Orthorhombic AtIBr2 from first principles

This crystal was derived from AtCl3 (Cmc21; itself a constructed crystal) by replacing 66.7% of the Cl by Br in an ordered pattern, then replacing Cl by I.

Our DFT code relaxed the cell in r2SCAN+D3(BJ), with our DFT code's soft PAW datasets, plane waves to 620 eV, Gaussian smearing of 0.02 eV. A copy was also relaxed with the hybrid HSE06+D3 (VASP) and rVV10 (our DFT code).

Computing times, on virtual CPUs of a shared AMD EPYC server
Method | k-points | One run
r2SCAN+D3(BJ) (our DFT code) | 4×4×3 | 76 s on 1 CPU
r2SCAN+D3(BJ) (VASP) | 4×4×3 | not given
rVV10 (our DFT code) | 4×4×3 | 70 s on 1 CPU
r2SCAN+D4 (VASP) | 4×4×3 | not given
TASK (VASP) | 4×4×3 | not given
HSE06+D3 (VASP) | 3×3×2 | not given
HISS+SOC (our DFT code) | 3×3×2 | 8.8 min on 8 CPUs
One run is the wall time to compute the 8-atom cell from scratch, at fixed geometry with those k-points, plus any analysis of its bands, orbitals and charges, which differs between methods. Semilocal runs correct the energies, forces and stresses of HSE06+D3 (VASP) and HISS+SOC (our DFT code) for a coarse k-mesh, and a single run's time leaves them out.

Spin-orbit coupling is left out of the properties listed below, though the crystal holds I. The formation energy's elemental references include the Br2 molecule and the I2 molecule. Spin-orbit coupling splits the 6p bands of At by 2 eV or more, so the gaps, masses and densities of states of a method without it are rough. HSE06+D3 (VASP): In tests on layered crystals, this functional mostly had a layer's own lattice within 1%, but put the layers 2 to 3% too far apart. The HSE06+D3 k-mesh is coarse, which can put its gap about 0.05 eV off. A review of the runs doubts the volume per atom, formation energy, band gap and harmonic-mean electron mass from HSE06+D3 (VASP), as this method may have relaxed the cell to another structure than the given one.

The crystal is orthorhombic (Cmc21). Its primitive cell in fractional coordinates:
a, b, c = 5.978, 5.978, 9.167 Å; α, β, γ = 90°, 90°, 101.63°
Br 0.8561 0.1439 0.8147
Br 0.1439 0.8561 0.3147
Br 0.4894 0.5106 0.6045
Br 0.5106 0.4894 0.1045
I 0.7848 0.2152 0.1923
I 0.2152 0.7848 0.6923
At 0.7969 0.2031 0.5236
At 0.2031 0.7969 0.0236

At 0 K, rVV10 finds no imaginary vibration at the zone centre.

Property | r2SCAN+D3(BJ) | HSE06+D3 | rVV10
Band gap (eV) | 1.21 | 2.57 | 0.46
Formation energy (eV/atom) | −0.402 | n/a | −0.451
Volume per atom (Å³) | 40.11 | 45.98 | 39.30
Bulk modulus (GPa) | n/a | n/a | 13
Harmonic-mean electron mass (m_e) | n/a | n/a | 0.179

In r2SCAN+D3(BJ) the gap is indirect; the valence edge is mainly At p and I p; the conduction edge is mainly At p and Br p.